Relaxed point defects in HfGeO4 (I41/amd)

Each is one defect in a periodic cell, named by the atoms that it adds and removes. Nearby atoms may have rearranged, and its site needn't be the most stable one. Unless it was free, the lattice is the bulk crystal's, which may come from another functional.

One O vacancy (Ge16Hf16O63, charge +2), loosely relaxed in r2SCAN:
95
Lattice="6.671 -6.671 6.2583 6.671 6.671 6.2583 -6.671 -6.671 6.2583" pbc="T T T"
O -1.227 -1.65 2.635
O 1.228 -1.651 2.635
Ge 0 -1.606 3.902
Hf 3.333 1.655 3.907
O 3.351 -2.935 4.249
O 3.293 -0.424 4.251
O 0 -2.863 5.135
O 0.001 -0.363 5.127
Hf 0 -4.911 5.489
Ge 3.319 -1.68 5.484
O -4.632 -5.084 5.808
O 4.631 -5.082 5.808
O -2.097 -4.978 5.809
O 2.096 -4.977 5.81
O 4.618 1.622 5.815
O 2.087 1.655 5.817
O 2.074 -1.665 6.732
O 4.595 -1.697 6.704
Hf 6.673 -1.697 6.908
Ge -3.362 -5.022 7.033
Ge 3.361 -5.022 7.033
Ge 3.354 1.639 7.038
Hf 0.001 -1.629 7.059
Hf 6.671 4.78 7.067
O 6.67 -3.89 7.22
O 0 -6.224 7.339
O 6.671 2.802 7.339
O -0.001 -3.696 7.393
O 6.67 0.248 7.521
O -3.363 -6.27 8.269
O 3.362 -6.272 8.268
O -3.317 -3.757 8.254
O 3.317 -3.757 8.255
O 3.406 0.382 8.273
O 3.346 2.91 8.259
Hf -3.335 -8.347 8.6
Hf 3.335 -8.348 8.598
Ge -0.001 -4.983 8.584
Hf 3.294 -1.7 8.618
Ge 6.671 1.595 8.629
O -1.262 -8.289 8.915
O 1.263 -8.289 8.915
Ge 6.664 -4.009 8.943
O 5.477 -2.087 8.953
O 7.87 -2.074 8.95
O -1.247 -1.567 9.006
O 1.249 -1.568 9.007
O -1.254 -5.024 9.817
O 1.252 -5.023 9.818
O 5.423 -4.878 9.823
O 7.913 -4.871 9.819
O 5.417 1.714 9.84
O 7.926 1.714 9.84
Ge 0 -8.27 10.117
Hf 3.334 -5.017 10.165
Ge 6.674 -1.589 10.193
Hf 3.357 1.655 10.162
Hf 9.985 1.655 10.165
Ge 0 -1.573 10.253
O 3.321 -9.606 10.506
O 3.378 -7.096 10.508
O 3.256 -2.946 10.51
O 10.086 -2.945 10.509
O 3.443 -0.444 10.49
O 9.901 -0.442 10.491
O 0.001 -9.562 11.311
O 0 -7.077 11.406
O 0 -2.922 11.385
O 6.671 -2.88 11.396
O 6.67 -0.325 11.355
Hf 0 -11.604 11.575
O 0 -0.383 11.608
Ge 3.354 -8.352 11.741
Hf -0.002 -5.009 11.663
Ge 3.33 -1.689 11.734
Ge 10.014 -1.689 11.734
Hf 6.67 -4.994 11.761
O 2.051 -5.049 12.073
O 4.582 -5.017 12.076
O 2.079 -8.368 12.96
O 4.598 -8.335 12.99
O 2.058 -1.669 12.956
O 4.59 -1.677 12.954
O 8.752 -1.677 12.953
O 11.285 -1.669 12.956
Ge 3.315 -5.031 13.297
Hf 6.672 -1.635 13.296
O 6.671 -6.236 13.615
O 6.67 -3.709 13.626
O 3.266 -6.288 14.532
O 3.325 -3.76 14.518
Ge 6.671 -4.977 14.824
Hf 3.377 -8.37 14.878
O 5.414 -5.021 16.056
O 7.928 -5.022 16.056

One O vacancy (Ge16Hf16O63, charge +1, atomic moments summing to 0.8 μB), loosely relaxed in r2SCAN:
95
Lattice="6.671 -6.671 6.2583 6.671 6.671 6.2583 -6.671 -6.671 6.2583" pbc="T T T"
O -1.23 -1.636 2.645
O 1.23 -1.637 2.645
Ge 0 -1.646 3.912
Hf 3.322 1.65 3.911
O 3.324 -2.938 4.243
O 3.313 -0.428 4.251
O 0 -2.927 5.118
O 0 -0.438 5.176
Hf 0 -4.995 5.483
Ge 3.316 -1.687 5.478
O -4.623 -5.069 5.802
O 4.623 -5.069 5.803
O -2.092 -4.977 5.815
O 2.092 -4.978 5.815
O 2.078 1.654 5.825
O 4.601 1.666 5.807
O 2.075 -1.68 6.732
O 4.6 -1.701 6.675
Ge -3.365 -5.007 7.035
Ge 3.364 -5.007 7.035
Hf 6.671 -1.66 6.975
Ge 3.347 1.665 7.038
Hf 0 -1.668 7.073
Hf 6.671 4.798 7.077
O 6.672 -3.944 7.224
O 6.67 0.374 7.345
O 0 -6.247 7.357
O 0 -3.726 7.391
O 6.672 2.842 7.376
O -3.322 -6.27 8.256
O 3.321 -6.27 8.255
O -3.383 -3.747 8.264
O 3.382 -3.747 8.264
O 3.354 0.407 8.266
O 3.356 2.926 8.262
Hf -3.331 -8.337 8.599
Hf 3.332 -8.337 8.598
Ge 0 -5 8.596
Hf 3.322 -1.667 8.612
Ge 6.671 1.575 8.616
O -1.262 -8.319 8.918
O 1.263 -8.319 8.918
O 5.411 -1.626 8.908
O 7.931 -1.622 8.908
Ge 6.671 -4.162 8.978
O -1.25 -1.595 9.015
O 1.25 -1.594 9.015
O 5.411 -5.099 9.818
O 7.93 -5.1 9.818
O -1.259 -5.012 9.821
O 1.258 -5.013 9.822
O 5.415 1.648 9.831
O 7.927 1.647 9.83
Ge 0 -8.287 10.124
Hf 3.349 -5.021 10.167
Ge 6.671 -1.669 10.154
Hf 3.351 1.654 10.165
Hf 9.991 1.654 10.167
Ge 0 -1.574 10.259
O 3.347 -9.609 10.502
O 3.358 -7.099 10.509
O 3.346 -2.935 10.502
O 9.994 -2.935 10.502
O 3.346 -0.418 10.511
O 9.998 -0.417 10.511
O 0 -9.554 11.339
O 0 -7.072 11.384
O 0 -2.915 11.403
O 6.671 -2.928 11.403
O 6.67 -0.41 11.381
Hf 0 -11.585 11.593
O 0 -0.374 11.609
Ge 3.356 -8.358 11.736
Hf -0.001 -5.015 11.692
Ge 3.328 -1.68 11.733
Ge 10.014 -1.68 11.733
Hf 6.671 -5.059 11.762
O 2.07 -5.006 12.065
O 4.593 -5.016 12.082
O 2.071 -8.372 12.934
O 4.595 -8.351 12.991
O 2.058 -1.673 12.959
O 4.584 -1.68 12.956
O 8.757 -1.679 12.955
O 11.284 -1.674 12.959
Ge 3.325 -5.006 13.296
Hf 6.671 -1.654 13.274
O 6.671 -6.261 13.634
O 6.671 -3.73 13.619
O 3.318 -6.263 14.525
O 3.314 -3.745 14.521
Ge 6.671 -4.984 14.827
Hf 3.35 -8.338 14.872
O 5.415 -4.996 16.059
O 7.927 -4.997 16.059

One Hf vacancy (Ge16Hf15O64, charge -4), loosely relaxed in r2SCAN:
95
Lattice="6.671 -6.671 6.2583 6.671 6.671 6.2583 -6.671 -6.671 6.2583" pbc="T T T"
O -1.278 -1.669 2.716
O 1.28 -1.667 2.715
Ge 0.001 -1.668 3.911
Hf 3.344 1.675 3.913
O 3.356 -2.925 4.246
O 3.359 -0.411 4.246
O 0.003 -2.948 5.107
O 0.001 -0.39 5.108
Hf 0.002 -5.017 5.469
Ge 3.376 -1.668 5.504
O -4.577 -5.014 5.8
O -2.07 -4.993 5.828
O 2.072 -4.995 5.829
O 4.579 -5.013 5.801
O 2.072 1.657 5.829
O 4.58 1.676 5.801
O 1.997 -1.668 6.615
O 4.516 -1.669 6.793
Ge -3.344 -4.994 7.04
Ge 3.346 -4.994 7.041
Hf 0.002 -1.669 7.047
Ge 3.347 1.657 7.041
Hf 6.671 5.003 7.034
O 6.672 -3.825 7.288
O 6.672 0.489 7.288
O 0 -6.261 7.401
O 0.003 -3.756 7.358
O 6.672 -6.342 7.465
O 6.673 3.007 7.467
O -3.343 -6.268 8.253
O 3.346 -6.268 8.252
O -3.329 -3.761 8.281
O 3.328 -3.761 8.281
O 3.328 0.424 8.281
O 3.346 2.932 8.252
Hf -3.322 -8.34 8.612
Hf 3.323 -8.339 8.611
Ge 0.001 -4.99 8.617
Ge 6.672 -4.964 8.578
Hf 3.401 -1.669 8.552
Ge 6.672 1.628 8.577
O -1.26 -8.343 8.906
O 1.262 -8.339 8.908
O -1.261 -1.668 8.932
O 1.262 -1.669 8.933
O 5.22 -1.671 9.277
O 8.125 -1.669 9.28
O 5.415 -4.983 9.835
O 7.929 -4.983 9.835
O -1.295 -4.901 9.78
O 1.296 -4.907 9.782
O 5.415 1.647 9.835
O 7.929 1.645 9.835
Ge 0 -8.34 10.172
Hf 3.329 -4.997 10.169
Ge 0 -1.668 10.17
Ge 6.672 -1.669 10.168
Hf 3.329 1.66 10.169
Hf 10.015 1.66 10.171
O 3.314 -9.596 10.505
O 3.317 -7.083 10.504
O 3.238 -2.964 10.558
O 10.107 -2.964 10.558
O 3.24 -0.374 10.557
O 10.106 -0.373 10.557
O 0.001 -9.791 11.063
O -0.006 -6.886 11.058
O 0.002 -2.93 11.407
O 6.67 -2.93 11.433
O 0.001 -0.407 11.407
O 6.67 -0.407 11.432
Hf 6.672 -4.992 11.728
Ge 3.321 -1.668 11.722
Ge 10.022 -1.668 11.721
Hf 0.001 -11.61 11.785
Ge 3.297 -8.339 11.762
Hf 0.001 -5.068 11.786
O 2.093 -4.998 12.058
O 4.601 -5.014 12.087
O 4.677 -8.343 12.872
O 4.593 -1.668 12.939
O 8.751 -1.668 12.938
O 2.087 -1.667 12.981
O 11.256 -1.668 12.981
O 2.159 -8.334 13.052
Ge 3.326 -5.014 13.298
Hf 6.672 -1.669 13.299
O 6.672 -6.253 13.617
O 6.673 -3.748 13.659
O 3.347 -6.246 14.54
O 3.324 -3.74 14.51
Hf 3.271 -8.339 14.814
Ge 6.672 -5.019 14.876
O 5.377 -5.101 16.04
O 7.967 -5.102 16.04

One Hf vacancy (Ge16Hf15O64, charge -3, atomic moments summing to 0.9 μB), loosely relaxed in r2SCAN:
95
Lattice="6.671 -6.671 6.2583 6.671 6.671 6.2583 -6.671 -6.671 6.2583" pbc="T T T"
O -1.275 -1.668 2.711
O 1.277 -1.668 2.71
Ge 0.001 -1.669 3.911
Hf 3.34 1.67 3.912
O 3.361 -2.929 4.246
O 3.362 -0.413 4.251
O 0.003 -2.945 5.112
O 0 -0.393 5.112
Hf 0.002 -5.018 5.473
Ge 3.377 -1.676 5.497
O -4.587 -5.006 5.807
O -2.074 -4.993 5.824
O 2.074 -4.996 5.824
O 4.581 -5.012 5.804
O 2.076 1.656 5.823
O 4.59 1.668 5.808
O 2.018 -1.664 6.63
O 4.527 -1.672 6.794
Ge -3.343 -4.995 7.041
Ge 3.343 -4.997 7.041
Hf 0.001 -1.669 7.037
Ge 3.345 1.658 7.041
Hf 6.672 5.003 7.044
O 6.668 -3.809 7.288
O 6.677 0.475 7.288
O -0.001 -6.259 7.399
O 0.001 -3.752 7.358
O 6.676 -6.323 7.45
O 6.669 2.987 7.451
O -3.344 -6.263 8.258
O 3.345 -6.267 8.257
O -3.335 -3.751 8.274
O 3.327 -3.759 8.278
O 3.335 0.414 8.274
O 3.346 2.927 8.257
Hf -3.321 -8.34 8.608
Hf 3.323 -8.339 8.608
Ge 0.001 -4.989 8.613
Ge 6.665 -4.963 8.583
Hf 3.381 -1.678 8.579
Ge 6.678 1.627 8.584
O -1.261 -8.341 8.906
O 1.263 -8.34 8.907
O -1.255 -1.669 8.931
O 1.258 -1.668 8.931
O 5.224 -1.669 9.27
O 8.122 -1.669 9.273
O 5.412 -4.979 9.835
O 7.927 -4.979 9.83
O -1.292 -4.903 9.785
O 1.29 -4.905 9.787
O 5.416 1.642 9.831
O 7.932 1.64 9.834
Ge 0.001 -8.34 10.165
Hf 3.328 -4.996 10.169
Ge 0.001 -1.668 10.17
Ge 6.671 -1.669 10.175
Hf 3.332 1.663 10.169
Hf 10.016 1.659 10.17
O 3.311 -9.595 10.508
O 3.312 -7.079 10.504
O 3.237 -2.958 10.554
O 10.106 -2.961 10.554
O 3.239 -0.377 10.552
O 10.107 -0.379 10.553
O 0.002 -9.787 11.07
O -0.004 -6.889 11.066
O 0.001 -2.925 11.408
O 6.672 -2.931 11.433
O 0.001 -0.411 11.408
O 6.67 -0.407 11.433
Hf 6.671 -4.991 11.731
Ge 3.321 -1.668 11.726
Ge 10.023 -1.668 11.727
Hf -0.009 -11.63 11.76
Ge 3.296 -8.333 11.755
Hf 0.01 -5.047 11.761
O 2.092 -4.997 12.062
O 4.599 -5.013 12.082
O 4.656 -8.346 12.888
O 4.591 -1.667 12.941
O 8.752 -1.67 12.94
O 2.084 -1.666 12.981
O 11.26 -1.67 12.981
O 2.148 -8.331 13.053
Ge 3.33 -5.011 13.299
Hf 6.672 -1.669 13.299
O 6.673 -6.257 13.617
O 6.674 -3.75 13.657
O 3.347 -6.248 14.537
O 3.327 -3.742 14.515
Hf 3.294 -8.329 14.837
Ge 6.672 -5.02 14.871
O 5.383 -5.102 16.044
O 7.964 -5.103 16.045

One Ge vacancy (Ge15Hf16O64, charge -4), loosely relaxed in r2SCAN:
95
Lattice="6.671 -6.671 6.2583 6.671 6.671 6.2583 -6.671 -6.671 6.2583" pbc="T T T"
O -1.269 -1.721 2.69
O 1.269 -1.721 2.69
Ge 0 -1.665 3.903
Hf 3.227 1.689 3.903
O 3.226 -0.391 4.244
O 3.286 -2.932 4.268
O 0 -0.384 5.103
O 0 -2.902 5.156
Hf 0.001 -5.104 5.465
Ge 3.299 -1.649 5.464
O -4.578 -5 5.8
O -2.079 -5.029 5.826
O 2.079 -5.028 5.827
O 4.578 -4.998 5.801
O 4.599 1.656 5.802
O 2.088 1.612 5.86
O 2.071 -1.656 6.711
O 4.583 -1.613 6.653
Ge -3.338 -5.015 7.046
Ge 3.338 -5.015 7.046
Hf 6.671 -1.684 7.039
Ge 3.372 1.648 7.049
Hf 6.67 5.103 7.047
Hf 0 -1.671 7.06
O 0 -6.305 7.408
O 6.671 -6.323 7.425
O 0 -3.753 7.403
O 6.67 0.384 7.41
O 6.671 2.902 7.356
O 6.672 -3.704 7.521
O -3.279 -3.744 8.246
O 3.278 -3.744 8.247
O 3.384 2.932 8.244
O -3.364 -6.266 8.273
O 3.363 -6.266 8.272
O 3.445 0.391 8.269
Hf -3.328 -8.343 8.616
Hf 3.328 -8.344 8.614
Ge 0 -5.028 8.616
Hf 3.444 -1.689 8.611
Ge 6.671 1.666 8.609
O 5.423 -1.977 8.898
O 7.919 -1.976 8.899
O -1.276 -1.66 8.943
O 1.276 -1.66 8.943
O -1.344 -8.369 9.082
O 1.344 -8.37 9.082
Ge 6.671 -3.335 9.385
O -1.276 -5.011 9.827
O 1.275 -5.011 9.828
O 5.402 1.722 9.823
O 7.94 1.722 9.822
O 5.423 -4.694 9.872
O 7.919 -4.694 9.873
Ge 0 -8.398 10.19
Hf 3.444 -4.983 10.159
Ge 0 -1.643 10.155
Hf 3.328 1.672 10.155
Hf 10.014 1.672 10.157
O 3.384 -9.604 10.527
O 3.445 -7.063 10.502
O 3.279 -2.927 10.525
O 10.064 -2.927 10.525
O 3.364 -0.405 10.498
O 9.979 -0.404 10.499
O 6.669 -2.967 11.249
O 6.672 -0.348 11.345
O 0 -7.082 11.382
O 0 -2.918 11.368
O 0 -0.366 11.363
O 0 -9.63 11.47
Ge 3.371 -8.32 11.722
Hf 0 -5 11.711
Hf 6.672 -4.987 11.733
Ge 3.338 -1.656 11.726
Ge 10.004 -1.656 11.725
O 4.583 -5.059 12.117
O 2.071 -5.016 12.06
Hf 0 -11.729 12.201
Hf 6.671 -1.612 12.826
O 2.088 -8.283 12.912
O 2.079 -1.642 12.945
O 11.262 -1.643 12.945
O 4.599 -8.326 12.969
O 4.578 -1.671 12.971
O 8.763 -1.673 12.97
Ge 3.299 -5.022 13.307
O 6.671 -6.26 13.647
O 6.671 -3.712 13.559
O 3.226 -6.279 14.527
O 3.287 -3.738 14.502
Ge 6.671 -4.943 14.839
Hf 3.227 -8.359 14.871
O 5.327 -4.972 15.947
O 8.015 -4.972 15.948

One Ge vacancy (Ge15Hf16O64, charge -3, atomic moments summing to 0.9 μB), loosely relaxed in r2SCAN:
95
Lattice="6.671 -6.671 6.2583 6.671 6.671 6.2583 -6.671 -6.671 6.2583" pbc="T T T"
O -1.272 -1.705 2.682
O 1.272 -1.705 2.682
Ge 0 -1.596 3.878
Hf 3.229 1.691 3.896
O 3.261 -0.396 4.23
O 3.309 -2.924 4.252
O 0 -2.856 5.125
O 0 -0.344 5.096
Hf 0 -4.93 5.429
Ge 3.306 -1.648 5.461
O -4.571 -5.001 5.799
O -2.064 -4.995 5.822
O 2.064 -4.995 5.822
O 4.571 -5.001 5.799
O 4.606 1.652 5.79
O 2.093 1.618 5.856
O 2.062 -1.659 6.69
O 4.578 -1.622 6.667
Ge -3.331 -5.009 7.041
Ge 3.331 -5.009 7.041
Hf 6.671 -1.693 7.029
Ge 3.381 1.645 7.042
Hf 6.671 5.105 7.029
Hf 0 -1.652 7.065
O 6.671 2.908 7.348
O 0.001 -6.33 7.352
O 6.672 -6.32 7.423
O 0.001 -3.77 7.357
O 6.67 0.376 7.402
O 6.67 -3.701 7.527
O -3.293 -3.743 8.249
O 3.293 -3.743 8.249
O -3.366 -6.264 8.264
O 3.366 -6.263 8.264
O 3.438 0.392 8.272
O 3.386 2.92 8.251
Hf -3.333 -8.345 8.599
Hf 3.333 -8.345 8.599
Ge 0 -5.046 8.581
Hf 3.441 -1.687 8.612
Ge 6.671 1.667 8.586
O 5.431 -1.952 8.924
O 7.911 -1.952 8.923
O -1.27 -1.669 8.927
O 1.27 -1.669 8.927
O -1.293 -8.391 8.996
O 1.293 -8.392 8.996
Ge 6.671 -3.306 9.404
O -1.271 -5.022 9.795
O 1.271 -5.023 9.795
O 5.423 1.704 9.834
O 7.918 1.704 9.834
O 5.434 -4.656 9.898
O 7.908 -4.655 9.898
Ge 0 -1.655 10.146
Ge 0 -8.408 10.182
Hf 3.442 -4.979 10.155
Hf 3.324 1.67 10.16
Hf 10.018 1.67 10.159
O 3.362 -9.595 10.51
O 3.411 -7.066 10.488
O 3.267 -2.926 10.514
O 10.075 -2.926 10.514
O 3.385 -0.407 10.504
O 9.957 -0.407 10.504
O 6.671 -2.901 11.325
O 0 -7.089 11.361
O -0.001 -2.928 11.359
O -0.001 -0.383 11.357
O -0.001 -9.628 11.462
O 6.67 -0.356 11.519
Ge 3.365 -8.319 11.719
Hf 0 -5.004 11.688
Hf 6.671 -4.957 11.741
Ge 3.345 -1.665 11.724
Ge 9.997 -1.665 11.725
O 2.065 -5.02 12.048
O 4.578 -5.053 12.115
Hf 0 -11.734 12.189
O 2.092 -8.294 12.924
O 4.609 -8.33 12.948
O 2.084 -1.655 12.943
O 11.258 -1.655 12.944
O 4.578 -1.694 12.974
O 8.763 -1.694 12.974
Hf 6.671 -1.747 13.096
Ge 3.289 -5.026 13.301
O 6.672 -3.768 13.62
O 6.671 -6.275 13.651
O 3.232 -6.279 14.53
O 3.284 -3.75 14.509
Hf 3.23 -8.358 14.869
Ge 6.671 -5.013 14.886
O 5.333 -4.997 15.989
O 8.008 -4.998 15.989

One interstitial O atom (Ge16Hf16O65, charge -2), loosely relaxed in r2SCAN:
97
Lattice="6.671 -6.671 6.2583 6.671 6.671 6.2583 -6.671 -6.671 6.2583" pbc="T T T"
O 0.868 -0.302 2.526
O 1.241 -2.538 2.698
O -1.29 -1.699 2.747
Ge 0.165 -1.591 3.801
Hf 3.317 1.699 3.91
O 3.366 -2.894 4.235
O 3.198 -0.405 4.25
O 0.017 -2.854 5.133
O 0.102 -0.404 5.147
Hf 0.009 -4.935 5.453
Ge 3.373 -1.659 5.478
O 4.521 -4.784 5.714
O -4.601 -5.081 5.839
O -2.078 -4.96 5.796
O 2.063 -4.992 5.836
O 4.574 1.589 5.775
O 2.088 1.721 5.844
O 2.134 -1.692 6.72
O 4.639 -1.65 6.695
Ge -3.321 -4.986 7.042
Ge 3.369 -4.99 7.023
Hf 0.032 -1.65 6.978
Ge 3.365 1.671 7.046
O 6.09 -6.146 7.142
Hf 6.717 -1.717 7.078
Hf 6.646 5.109 7.159
O 6.486 2.903 7.266
O -0.017 -6.238 7.376
O 6.81 -3.822 7.427
O 0.003 -3.722 7.379
O 6.723 0.414 7.408
O 3.326 -6.264 8.235
O -3.291 -3.708 8.248
O -3.245 -6.22 8.289
O 3.39 -3.749 8.276
O 3.376 0.407 8.268
O 3.332 2.924 8.274
Hf -3.496 -8.324 8.626
Hf 3.345 -8.34 8.608
Ge 6.766 -5.258 8.588
Ge 0.017 -4.985 8.607
Hf 3.361 -1.671 8.604
Ge 6.711 1.756 8.582
O 1.229 -8.332 8.939
O 1.298 -1.67 8.93
O 5.444 -1.69 8.939
O -1.227 -1.626 8.923
O -1.317 -8.315 8.966
O 7.972 -1.643 8.986
O 5.464 -5.075 9.817
O -1.242 -4.993 9.833
O 1.297 -5.009 9.812
O 7.943 1.565 9.836
O 5.436 1.734 9.815
O 7.946 -4.719 9.877
Hf 3.393 -5.003 10.15
Ge -0.034 -8.33 10.172
Ge 0.032 -1.669 10.155
Ge 6.687 -1.648 10.185
Hf 3.354 1.674 10.17
Hf 10.011 1.71 10.152
O 3.285 -9.598 10.524
O 3.31 -7.074 10.498
O 3.346 -2.921 10.526
O 10.073 -2.894 10.507
O 3.362 -0.411 10.505
O 10.063 -0.372 10.536
O 0.02 -2.946 11.34
O 0.018 -9.586 11.412
O 0.02 -7.08 11.407
O 6.597 -2.878 11.436
O 0.07 -0.405 11.364
O 6.625 -0.378 11.401
Hf -0.051 -11.667 11.743
Ge 3.35 -8.326 11.73
Hf 0 -4.993 11.736
Hf 6.702 -4.976 11.692
Ge 3.308 -1.653 11.749
Ge 10.006 -1.648 11.745
O 4.617 -5.032 12.048
O 2.097 -4.966 12.081
O 4.613 -8.298 12.945
O 8.718 -1.658 12.942
O 2.108 -8.323 12.976
O 11.241 -1.722 12.985
O 2.038 -1.621 12.978
O 4.542 -1.637 12.991
Ge 3.373 -4.994 13.288
Hf 6.622 -1.641 13.313
O 6.714 -6.248 13.624
O 6.651 -3.724 13.644
O 3.352 -6.252 14.517
O 3.461 -3.742 14.512
Hf 3.376 -8.317 14.873
Ge 6.698 -4.996 14.854
O 5.436 -5.028 16.077
O 7.964 -4.986 16.072

One interstitial O atom (Ge16Hf16O65, charge -1, atomic moments summing to 0.9 μB), loosely relaxed in r2SCAN:
97
Lattice="6.671 -6.671 6.2583 6.671 6.671 6.2583 -6.671 -6.671 6.2583" pbc="T T T"
O 0.767 -0.38 2.418
O -1.277 -1.802 2.708
O 1.414 -2.336 2.906
Ge 0.071 -1.601 3.851
Hf 3.336 1.694 3.913
O 3.252 -0.407 4.247
O 3.529 -2.913 4.254
O -0.066 -2.862 5.149
O 0.068 -0.387 5.139
Hf -0.005 -4.936 5.462
Ge 3.375 -1.668 5.476
O 4.536 -4.884 5.735
O -2.093 -4.98 5.797
O 2.061 -4.961 5.821
O 4.594 1.637 5.804
O 2.092 1.697 5.82
O -4.624 -5.087 5.853
O 2.109 -1.712 6.692
O 4.623 -1.636 6.713
Ge -3.332 -4.992 7.043
Ge 3.349 -4.998 7.025
Hf 0.015 -1.651 6.998
Ge 3.351 1.662 7.043
Hf 6.699 -1.696 7.07
Hf 6.631 5.088 7.073
O 6.113 -6.138 7.188
O 6.619 2.933 7.318
O -0.009 -6.234 7.371
O 6.777 -3.785 7.41
O -0.006 -3.724 7.385
O 6.701 0.415 7.394
O 3.328 -6.27 8.24
O -3.306 -3.716 8.247
O -3.259 -6.23 8.289
O 3.379 -3.753 8.272
O 3.345 0.4 8.267
O 3.315 2.915 8.272
Hf 3.346 -8.352 8.602
Hf -3.333 -8.327 8.624
Ge 6.724 -5.158 8.588
Ge 0.013 -4.987 8.608
Hf 3.351 -1.676 8.605
Ge 6.675 1.715 8.587
O -1.251 -8.302 8.94
O 1.26 -8.328 8.939
O 1.281 -1.663 8.924
O -1.242 -1.626 8.933
O 5.429 -1.677 8.95
O 7.953 -1.638 8.963
O -1.242 -4.987 9.839
O 1.288 -5.016 9.817
O 5.453 -5.04 9.828
O 7.948 -4.788 9.848
O 5.411 1.69 9.814
O 7.932 1.688 9.824
Ge 0.007 -8.32 10.172
Hf 3.375 -5.008 10.156
Ge 0.023 -1.665 10.154
Ge 6.684 -1.64 10.178
Hf 3.337 1.66 10.172
Hf 10.013 1.705 10.155
O 3.279 -9.612 10.529
O 3.361 -7.089 10.49
O 3.333 -2.928 10.525
O 10.048 -2.901 10.497
O 3.329 -0.419 10.512
O 10.025 -0.377 10.521
O 0.012 -9.58 11.402
O 0.013 -7.071 11.403
O 0.029 -2.935 11.354
O 6.638 -2.879 11.422
O 0.04 -0.412 11.387
O 6.668 -0.367 11.39
Hf -0.044 -11.647 11.715
Ge 3.347 -8.335 11.73
Hf 0.013 -4.988 11.736
Hf 6.694 -4.967 11.706
Ge 9.998 -1.651 11.728
Ge 3.303 -1.666 11.753
O 2.101 -4.996 12.069
O 4.616 -5.019 12.057
O 8.735 -1.659 12.948
O 2.092 -8.317 12.962
O 4.598 -8.295 12.96
O 11.245 -1.715 12.958
O 2.058 -1.647 13.007
O 4.575 -1.639 12.964
Ge 3.365 -4.999 13.289
Hf 6.658 -1.637 13.295
O 6.708 -6.246 13.621
O 6.669 -3.721 13.639
O 3.332 -6.247 14.524
O 3.441 -3.74 14.509
Ge 6.693 -4.993 14.848
Hf 3.357 -8.318 14.863
O 5.433 -5.028 16.073
O 7.942 -4.994 16.086

One interstitial Hf atom (Ge16Hf17O64, charge +4), loosely relaxed in r2SCAN:
97
Lattice="6.671 -6.671 6.2583 6.671 6.671 6.2583 -6.671 -6.671 6.2583" pbc="T T T"
O 1.277 -1.796 2.632
O -1.21 -1.755 2.691
Ge 0.127 -1.924 3.915
Hf 3.352 1.594 3.891
O 3.324 -0.468 4.217
O 3.291 -2.972 4.252
O -0.182 -0.308 4.66
O 0.035 -2.932 5.28
Ge 3.302 -1.706 5.466
Hf 0 -5.007 5.552
O -4.593 -5.073 5.784
O -2.073 -4.953 5.845
O 4.619 -4.969 5.787
O 2.067 1.596 5.77
O 4.586 1.595 5.815
O 2.086 -5.123 5.871
O 4.545 -1.73 6.708
O 2.011 -1.599 6.656
Hf 6.636 -1.665 6.907
Hf 6.75 4.874 6.881
Ge -3.365 -5.039 7.039
Ge 3.385 -4.973 7.029
Ge 3.317 1.607 7.018
Hf -0.014 -1.745 7.142
O 6.665 -6.392 7.311
O -0.038 -6.282 7.424
O 0.032 -3.784 7.441
O 6.692 -3.713 7.395
O 6.702 0.342 7.431
O 6.658 2.854 7.352
O 3.782 -6.271 8.232
O 3.323 2.874 8.247
O -3.243 -6.305 8.253
O -3.493 -3.781 8.268
O 3.173 -3.767 8.28
O 3.317 0.387 8.27
Hf 3.294 -8.472 8.56
Hf -3.299 -8.387 8.599
Hf 3.293 -1.656 8.583
Ge 6.678 1.637 8.624
Ge -0.019 -5.043 8.652
O -1.223 -8.417 8.932
O -1.272 -1.767 8.939
O 5.39 -1.677 8.935
O 1.232 -1.644 8.915
O 1.28 -8.281 8.965
Hf 5.762 -6.347 8.98
O 7.839 -1.953 8.964
Ge 7.038 -3.722 9.116
O 7.839 -5.159 9.711
O 5.386 -4.582 9.741
O 1.255 -5.144 9.85
O -1.267 -4.994 9.867
O 5.428 1.676 9.862
O 7.92 1.666 9.874
Ge -0.004 -1.726 10.149
Ge 0.008 -8.402 10.175
Ge 6.571 -1.439 10.186
Hf 10.023 1.623 10.166
Hf 3.33 1.667 10.179
Hf 3.229 -4.869 10.255
O 3.308 -9.558 10.477
O 3.544 -7.023 10.452
O 9.971 -2.997 10.501
O 3.235 -2.863 10.501
O 9.963 -0.484 10.475
O 3.436 -0.391 10.497
O 6.821 -3.024 11.009
O 0.011 -9.655 11.389
O -0.058 -7.128 11.384
O 0.079 -3.001 11.351
O 0.001 -0.478 11.354
O 6.707 -0.402 11.515
Hf 0.019 -11.751 11.744
Ge 3.369 -8.285 11.704
Ge 10.006 -1.731 11.72
Ge 3.39 -1.623 11.736
Hf -0.024 -5.064 11.762
Hf 6.68 -5.022 11.796
O 2.079 -5.011 12.085
O 4.595 -4.972 12.053
O 2.087 -8.286 12.923
O 4.69 -1.768 12.902
O 11.281 -1.771 12.938
O 4.613 -8.357 12.954
O 2.144 -1.658 12.962
O 8.756 -1.69 12.978
Ge 3.349 -5.036 13.309
Hf 6.694 -1.644 13.405
O 6.638 -6.291 13.541
O 6.73 -3.768 13.572
O 3.298 -6.307 14.521
O 3.373 -3.786 14.535
Hf 3.366 -8.37 14.84
Ge 6.676 -5.045 14.824
O 5.422 -5.086 16.048
O 7.928 -5.033 16.053
